Relaxed crystal structures

IrSn2 (Fm-3m), relaxed in PBE:
{"group": "Fm-3m", "cell": {"a": 6.434}, "sites": [["Ir", "4a", 0, 0, 0], ["Sn", "8c", 0.25, 0.25, 0.25]]}

LiIrSn4 (I4/mcm), relaxed in PBE:
{"group": "I4/mcm", "cell": {"a": 6.681, "c": 11.525}, "sites": [["Ir", "4a", 0, 0, 0.25], ["Li", "4c", 0, 0, 0], ["Sn", "16l", 0.1583, 0.6583, 0.1355]]}

IrSn4 (P3121), relaxed in PBE:
{"group": "P3_121", "cell": {"a": 6.902, "c": 8.708}, "sites": [["Ir", "3b", 0.3101, 0, "5/6"], ["Sn", "3a", 0.0911, 0, "1/3"], ["Sn", "3a", 0.6317, 0, "1/3"], ["Sn", "6c", 0.2355, 0.4981, 0.4322]]}

LiIrSn4 (I422), relaxed in PBE:
{"group": "I422", "cell": {"a": 6.704, "c": 5.564}, "sites": [["Ir", "2a", 0, 0, 0], ["Li", "2b", 0, 0, 0.5], ["Sn", "8j", 0.1605, 0.6605, 0.25]]}

Sn3Ir2Te3 (R-3), relaxed in PBE:
{"group": "R-3", "cell": {"a": 13.459, "c": 8.174}, "sites": [["Ir", "3b", 0, 0, 0.5], ["Ir", "9d", 0.5, 0, 0.5], ["Sn", "18f", 0.1606, 0.9973, 0.3247], ["Te", "18f", 0.0632, 0.784, 0.1262]]}

SrIrSn3 (I4mm), relaxed in PBE:
{"group": "I4mm", "cell": {"a": 4.872, "c": 11.139}, "sites": [["Sr", "2a", 0, 0, 0], ["Ir", "2a", 0, 0, 0.6526], ["Sn", "2a", 0, 0, 0.4224], ["Sn", "4b", 0, 0.5, 0.2494]]}

CaIrSn3 (I4mm), relaxed in PBE:
{"group": "I4mm", "cell": {"a": 4.821, "c": 11.103}, "sites": [["Ca", "2a", 0, 0, 0], ["Ir", "2a", 0, 0, 0.6506], ["Sn", "2a", 0, 0, 0.4218], ["Sn", "4b", 0, 0.5, 0.2488]]}

Ir4Sn7Sb6 (R-3), relaxed in PBE:
{"group": "R-3", "cell": {"a": 13.245, "c": 8.432}, "sites": [["Ir", "3b", 0, 0, 0.5], ["Ir", "9d", 0.5, 0, 0.5], ["Sn", "3a", 0, 0, 0], ["Sn", "18f", 0.1639, 0.9899, 0.3314], ["Sb", "18f", 0.0606, 0.7862, 0.1136]]}

MgIrSn3 (P3121), relaxed in PBE:
{"group": "P3_121", "cell": {"a": 6.774, "c": 8.723}, "sites": [["Ir", "3b", 0.307, 0, "5/6"], ["Mg", "3a", 0.0799, 0, "1/3"], ["Sn", "3a", 0.6289, 0, "1/3"], ["Sn", "6c", 0.2354, 0.4823, 0.4308]]}

NaIrSn3 (P3121), relaxed in PBE:
{"group": "P3_121", "cell": {"a": 6.914, "c": 8.752}, "sites": [["Ir", "3b", 0.3428, 0, "5/6"], ["Na", "3a", 0.1269, 0, "1/3"], ["Sn", "3a", 0.6637, 0, "1/3"], ["Sn", "6c", 0.2312, 0.528, 0.4191]]}

CaIrSn3 (P3121), relaxed in PBE:
{"group": "P3_121", "cell": {"a": 6.926, "c": 8.856}, "sites": [["Ir", "3b", 0.3106, 0, "5/6"], ["Ca", "3a", 0.1352, 0, "1/3"], ["Sn", "3a", 0.6465, 0, "1/3"], ["Sn", "6c", 0.2481, 0.5116, 0.4171]]}

IrInSn3 (P3121), relaxed in PBE:
{"group": "P3_121", "cell": {"a": 6.883, "c": 8.711}, "sites": [["Ir", "3b", 0.3164, 0, "5/6"], ["In", "3a", 0.0934, 0, "1/3"], ["Sn", "3a", 0.6361, 0, "1/3"], ["Sn", "6c", 0.2336, 0.4931, 0.4323]]}

CaIrSn2 (Cmcm), relaxed in PBE:
{"group": "Cmcm", "cell": {"a": 4.34, "b": 10.916, "c": 7.692}, "sites": [["Ca", "4c", 0, 0.0673, 0.25], ["Ir", "4c", 0, 0.7877, 0.25], ["Sn", "8f", 0, 0.3552, 0.0464]]}

Mg2IrSn2 (Pn-3m), relaxed in PBE:
{"group": "Pn-3m", "origin": 1, "cell": {"a": 6.212}, "sites": [["Ir", "2a", 0, 0, 0], ["Sn", "4b", 0.25, 0.25, 0.25], ["Mg", "4c", 0.75, 0.75, 0.75]]}
